Relaxed surfaces of Sr2TbMoO6 (C2/m)

Miller indices refer to the conventional cell with roughly a = 10.1 Å, b = 5.9 Å, c = 5.9 Å, beta = 125.6°. A slab's termination, or an adsorbate's site, needn't be the most stable one. Unless it was free, the lattice is the bulk crystal's, which may come from another functional.

A (111) slab with OH added as an adsorbate (HMo4O25Sr8Tb4, net moment 1 μB), relaxed in r2SCAN+U with the first 12 atoms held:
42
Lattice="5.7897 0 0 0.0311 8.3307 0 0 0 26.8293" pbc="T T F"
O 4.876 3.999 6.665
O 2.517 8.244 6.927
Sr 3.235 2.002 7.841
Tb 0.609 8.243 7.791
Sr 3.397 6.273 7.938
Mo 0.239 4.067 7.985
O 0.523 2.092 8.087
O 0.112 6.094 8.162
O 2.136 4.205 8.451
O 4.286 0.154 9.248
O 5.05 3.919 9.585
O 1.505 8.152 9.738
O 3.401 6.274 10.527
Tb 3.106 4.106 10.71
Sr 0.183 6.252 10.745
Mo 3.204 8.245 10.74
Sr 0.255 1.869 10.766
O 2.901 1.912 10.874
O 4.859 8.258 11.896
O 1.336 4.422 12.041
O 2.185 7.978 12.38
O 4.416 4.073 12.506
O 0.604 2.097 13.33
Sr 3.182 2.084 13.526
Sr 3.293 6.081 13.619
Mo 0.289 4.053 13.686
Tb 0.373 8.244 13.665
O 0.089 6.039 13.992
O 2.065 4.087 14.651
O 4.196 0.155 14.872
O 5.036 3.647 15.172
O 1.523 8.272 15.594
O 3.4 6.333 16.255
Tb 3.013 4.11 16.548
Mo 3.295 8.292 16.465
O 3.052 1.845 16.611
Sr 0.359 6.307 16.69
Sr 0.437 1.892 16.879
O 1.146 4.14 17.485
O 4.651 8.27 17.628
O 1.915 8.024 18.035
H 2.362 7.956 18.883

A (111) slab with O2H added as an adsorbate (HMo4O26Sr8Tb4, net moment 1 μB), relaxed in r2SCAN+U with the first 12 atoms held:
43
Lattice="5.7897 0 0 0.0311 8.3307 0 0 0 26.8293" pbc="T T F"
O 4.876 3.999 6.665
O 2.517 8.244 6.927
Sr 3.235 2.002 7.841
Tb 0.609 8.243 7.791
Sr 3.397 6.273 7.938
Mo 0.239 4.067 7.985
O 0.523 2.092 8.087
O 0.112 6.094 8.162
O 2.136 4.205 8.451
O 4.286 0.154 9.248
O 5.05 3.919 9.585
O 1.505 8.152 9.738
O 3.399 6.274 10.538
Tb 3.107 4.103 10.706
Sr 0.183 6.256 10.748
Mo 3.204 8.249 10.742
Sr 0.259 1.872 10.769
O 2.894 1.913 10.871
O 4.865 8.27 11.889
O 1.324 4.398 12.029
O 2.184 7.987 12.381
O 4.408 4.06 12.502
O 0.597 2.096 13.37
Sr 3.18 2.093 13.548
Sr 3.293 6.081 13.616
Mo 0.287 4.058 13.673
Tb 0.369 8.243 13.665
O 0.087 6.043 13.946
O 2.047 4.109 14.657
O 4.168 0.126 14.833
O 5.024 3.698 15.171
O 1.482 8.233 15.635
O 3.429 6.314 16.228
O 3.048 1.845 16.528
Mo 3.287 8.276 16.452
Tb 2.989 4.109 16.567
Sr 0.281 6.235 16.609
Sr 0.387 1.918 16.793
O 1.109 4.123 17.468
O 4.65 8.28 17.59
O 1.895 7.986 17.973
O 2.43 7.776 19.31
H 1.606 7.7 19.808

A (111) slab with O2H added as an adsorbate (HMo4O26Sr8Tb4, net moment 1 μB), relaxed in r2SCAN+U with the first 12 atoms held:
43
Lattice="5.7897 0 0 0.0311 8.3307 0 0 0 26.8293" pbc="T T F"
O 4.876 3.999 6.665
O 2.517 8.244 6.927
Sr 3.235 2.002 7.841
Tb 0.609 8.243 7.791
Sr 3.397 6.273 7.938
Mo 0.239 4.067 7.985
O 0.523 2.092 8.087
O 0.112 6.094 8.162
O 2.136 4.205 8.451
O 4.286 0.154 9.248
O 5.05 3.919 9.585
O 1.505 8.152 9.738
O 3.401 6.275 10.514
Sr 0.242 1.845 10.748
Tb 3.107 4.112 10.712
Mo 3.204 8.237 10.743
Sr 0.185 6.254 10.756
O 2.908 1.916 10.876
O 4.852 8.242 11.898
O 1.375 4.466 12.09
O 2.168 7.974 12.372
O 4.427 4.109 12.511
O 0.571 2.115 13.275
Sr 3.155 2.077 13.482
Sr 3.263 6.072 13.638
Mo 0.288 4.049 13.7
Tb 0.369 8.256 13.689
O 0.115 6.047 14.042
O 2.064 4.016 14.703
O 4.144 0.169 14.821
O 5.029 3.645 15.184
O 1.531 0.075 15.564
O 3.226 6.352 16.33
Mo 3.362 8.294 16.469
Tb 3.045 4.081 16.598
Sr 0.513 6.303 16.69
O 3.101 1.791 16.872
Sr 0.446 1.931 16.904
O 4.859 8.203 17.436
O 1.187 4.136 17.513
O 2.127 7.79 18.128
O 1.538 0.571 18.891
H 2.334 0.929 19.305
